Relaxed crystal structures

ScCr2Zn (P4/mmm), relaxed in r2SCAN:
{"group": "P4/mmm", "cell": {"a": 3.127, "c": 13.147}, "sites": [["Sc", "1a", 0, 0, 0], ["Sc", "1b", 0, 0, 0.5], ["Cr", "2g", 0, 0, 0.2412], ["Cr", "2h", 0.5, 0.5, 0.1426], ["Zn", "2h", 0.5, 0.5, 0.3587]]}

ScCr2Zn (P4mm), relaxed in r2SCAN:
{"group": "P4mm", "cell": {"a": 3.052, "c": 27.163}, "sites": [["Cr", "1a", 0, 0, 0], ["Cr", "1b", 0.5, 0.5, 0.0518], ["Cr", "1a", 0, 0, 0.1074], ["Cr", "1b", 0.5, 0.5, 0.1613], ["Cr", "1a", 0, 0, 0.2162], ["Cr", "1b", 0.5, 0.5, 0.27], ["Cr", "1a", 0, 0, 0.3262], ["Cr", "1b", 0.5, 0.5, 0.377], ["Sc", "1a", 0, 0, 0.4531], ["Zn", "1b", 0.5, 0.5, 0.5232], ["Sc", "1a", 0, 0, 0.5922], ["Zn", "1b", 0.5, 0.5, 0.6621], ["Sc", "1a", 0, 0, 0.7323], ["Zn", "1b", 0.5, 0.5, 0.8026], ["Sc", "1a", 0, 0, 0.873], ["Zn", "1b", 0.5, 0.5, 0.9435]]}

ScCr2Zn (P4/nmm), relaxed in r2SCAN:
{"group": "P4/nmm", "origin": 2, "cell": {"a": 3.04, "c": 27.466}, "sites": [["Cr", "2c", 0.25, 0.25, 0.0271], ["Cr", "2c", 0.25, 0.25, 0.9195], ["Cr", "2c", 0.25, 0.25, 0.1354], ["Cr", "2c", 0.25, 0.25, 0.8133], ["Zn", "2c", 0.25, 0.25, 0.2428], ["Sc", "2c", 0.25, 0.25, 0.6872], ["Zn", "2c", 0.25, 0.25, 0.3829], ["Sc", "2c", 0.25, 0.25, 0.547]]}

ScCr2Zn (Pmma), relaxed in r2SCAN:
{"group": "Pmma", "cell": {"a": 4.434, "b": 3.114, "c": 18.356}, "sites": [["Cr", "2e", 0.25, 0, 0.0565], ["Cr", "2f", 0.25, 0.5, 0.9442], ["Cr", "2e", 0.25, 0, 0.8338], ["Cr", "2f", 0.25, 0.5, 0.1707], ["Sc", "2e", 0.25, 0, 0.3036], ["Zn", "2f", 0.25, 0.5, 0.7219], ["Sc", "2e", 0.25, 0, 0.5797], ["Zn", "2f", 0.25, 0.5, 0.4522]]}

ScCr2Zn (P4/nmm), relaxed in r2SCAN:
{"group": "P4/nmm", "origin": 2, "cell": {"a": 3.023, "c": 82.555}, "sites": [["Cr", "2c", 0.25, 0.25, 0.009], ["Cr", "2c", 0.25, 0.25, 0.9731], ["Cr", "2c", 0.25, 0.25, 0.0448], ["Cr", "2c", 0.25, 0.25, 0.9373], ["Cr", "2c", 0.25, 0.25, 0.0807], ["Cr", "2c", 0.25, 0.25, 0.9014], ["Cr", "2c", 0.25, 0.25, 0.1165], ["Cr", "2c", 0.25, 0.25, 0.8656], ["Cr", "2c", 0.25, 0.25, 0.1524], ["Cr", "2c", 0.25, 0.25, 0.8298], ["Cr", "2c", 0.25, 0.25, 0.1885], ["Cr", "2c", 0.25, 0.25, 0.7945], ["Zn", "2c", 0.25, 0.25, 0.2244], ["Sc", "2c", 0.25, 0.25, 0.7522], ["Zn", "2c", 0.25, 0.25, 0.2714], ["Sc", "2c", 0.25, 0.25, 0.705], ["Zn", "2c", 0.25, 0.25, 0.3188], ["Sc", "2c", 0.25, 0.25, 0.6575], ["Zn", "2c", 0.25, 0.25, 0.3661], ["Sc", "2c", 0.25, 0.25, 0.6102], ["Zn", "2c", 0.25, 0.25, 0.4134], ["Sc", "2c", 0.25, 0.25, 0.563], ["Zn", "2c", 0.25, 0.25, 0.4607], ["Sc", "2c", 0.25, 0.25, 0.5157]]}

ScCr2Zn (P1), relaxed in r2SCAN:
{"group": "P1", "cell": {"a": 6.638, "b": 6.638, "c": 29.455, "alpha": 90.59, "beta": 92.11, "gamma": 90.01}, "sites": [["Sc", "1a", 0, 0, 0], ["Sc", "1a", 0.0002, 0.4994, 0.0042], ["Sc", "1a", 0.0181, 0.0057, 0.1186], ["Sc", "1a", 0.0211, 0.5034, 0.1187], ["Sc", "1a", 0.0306, 0.5098, 0.229], ["Sc", "1a", 0.0427, 0.0208, 0.2342], ["Sc", "1a", 0.0983, 0.4513, 0.3504], ["Sc", "1a", 0.4773, 0.4925, 0.8582], ["Sc", "1a", 0.4823, 0.9939, 0.894], ["Sc", "1a", 0.4892, 0.083, 0.3503], ["Sc", "1a", 0.5007, 0.5002, 0.0087], ["Sc", "1a", 0.501, 0.9991, 0.0044], ["Sc", "1a", 0.5174, 0.0038, 0.1176], ["Sc", "1a", 0.5199, 0.5073, 0.1179], ["Sc", "1a", 0.5322, 0.5091, 0.2296], ["Sc", "1a", 0.5446, 0.0015, 0.2349], ["Sc", "1a", 0.6088, 0.5761, 0.3502], ["Sc", "1a", 0.9775, 0.967, 0.3502], ["Sc", "1a", 0.9825, 0.9944, 0.8952], ["Sc", "1a", 0.9828, 0.4942, 0.894], ["Cr", "1a", 0.0221, 0.6779, 0.5237], ["Cr", "1a", 0.0391, 0.6821, 0.6243], ["Cr", "1a", 0.0583, 0.6885, 0.7256], ["Cr", "1a", 0.112, 0.3769, 0.4717], ["Cr", "1a", 0.1304, 0.3797, 0.5736], ["Cr", "1a", 0.1468, 0.3849, 0.6746], ["Cr", "1a", 0.1608, 0.4035, 0.7752], ["Cr", "1a", 0.2106, 0.08, 0.4247], ["Cr", "1a", 0.2229, 0.078, 0.5237], ["Cr", "1a", 0.2389, 0.0823, 0.6243], ["Cr", "1a", 0.2536, 0.0896, 0.7256], ["Cr", "1a", 0.3142, 0.7751, 0.4721], ["Cr", "1a", 0.3307, 0.7798, 0.5737], ["Cr", "1a", 0.3478, 0.7848, 0.6746], ["Cr", "1a", 0.378, 0.7916, 0.7752], ["Cr", "1a", 0.4022, 0.4658, 0.4247], ["Cr", "1a", 0.4221, 0.4771, 0.5237], ["Cr", "1a", 0.4389, 0.4821, 0.6244], ["Cr", "1a", 0.4556, 0.4867, 0.7261], ["Cr", "1a", 0.5159, 0.1734, 0.4718], ["Cr", "1a", 0.5308, 0.1799, 0.5736], ["Cr", "1a", 0.5465, 0.184, 0.6746], ["Cr", "1a", 0.549, 0.1862, 0.7753], ["Cr", "1a", 0.6135, 0.869, 0.4248], ["Cr", "1a", 0.623, 0.877, 0.5237], ["Cr", "1a", 0.639, 0.8819, 0.6244], ["Cr", "1a", 0.6573, 0.8838, 0.7256], ["Cr", "1a", 0.7124, 0.5732, 0.4717], ["Cr", "1a", 0.7307, 0.5795, 0.5736], ["Cr", "1a", 0.7475, 0.5838, 0.6746], ["Cr", "1a", 0.7665, 0.5745, 0.7753], ["Cr", "1a", 0.805, 0.2727, 0.4198], ["Cr", "1a", 0.8223, 0.2775, 0.5229], ["Cr", "1a", 0.8387, 0.2821, 0.6242], ["Cr", "1a", 0.8526, 0.2848, 0.7255], ["Cr", "1a", 0.9158, 0.9772, 0.4717], ["Cr", "1a", 0.9306, 0.98, 0.5735], ["Cr", "1a", 0.947, 0.9843, 0.6738], ["Cr", "1a", 0.9629, 0.9886, 0.7709], ["Cr", "1a", 0.9994, 0.6775, 0.4245], ["Zn", "1a", 0.1036, 0.7275, 0.8275], ["Zn", "1a", 0.2359, 0.1227, 0.8274], ["Zn", "1a", 0.2489, 0.7603, 0.0611], ["Zn", "1a", 0.2512, 0.2441, 0.0607], ["Zn", "1a", 0.268, 0.7179, 0.9463], ["Zn", "1a", 0.2699, 0.2731, 0.9466], ["Zn", "1a", 0.2761, 0.7675, 0.1757], ["Zn", "1a", 0.2819, 0.7506, 0.2889], ["Zn", "1a", 0.2854, 0.2484, 0.176], ["Zn", "1a", 0.3022, 0.2812, 0.281], ["Zn", "1a", 0.7079, 0.8604, 0.8273], ["Zn", "1a", 0.7123, 0.7201, 0.9465], ["Zn", "1a", 0.7138, 0.2756, 0.9465], ["Zn", "1a", 0.7679, 0.245, 0.061], ["Zn", "1a", 0.7704, 0.7598, 0.0608], ["Zn", "1a", 0.7709, 0.2483, 0.1751], ["Zn", "1a", 0.7802, 0.7667, 0.1759], ["Zn", "1a", 0.7844, 0.2766, 0.2902], ["Zn", "1a", 0.8079, 0.7455, 0.2811], ["Zn", "1a", 0.8412, 0.2555, 0.8273]]}

ScCr2Zn (C2), relaxed in r2SCAN:
{"group": "C2", "cell": {"a": 9.616, "b": 4.993, "c": 9.118, "beta": 108.88}, "sites": [["Sc", "2a", 0, 0, 0], ["Sc", "4c", 0.1376, 0.0162, 0.428], ["Cr", "4c", 0.074, 0.5382, 0.2359], ["Cr", "4c", 0.151, 0.7783, 0.7472], ["Cr", "4c", 0.1864, 0.2666, 0.7429], ["Zn", "2b", 0, 0.509, 0.5], ["Zn", "4c", 0.1785, 0.505, 0.9995]]}
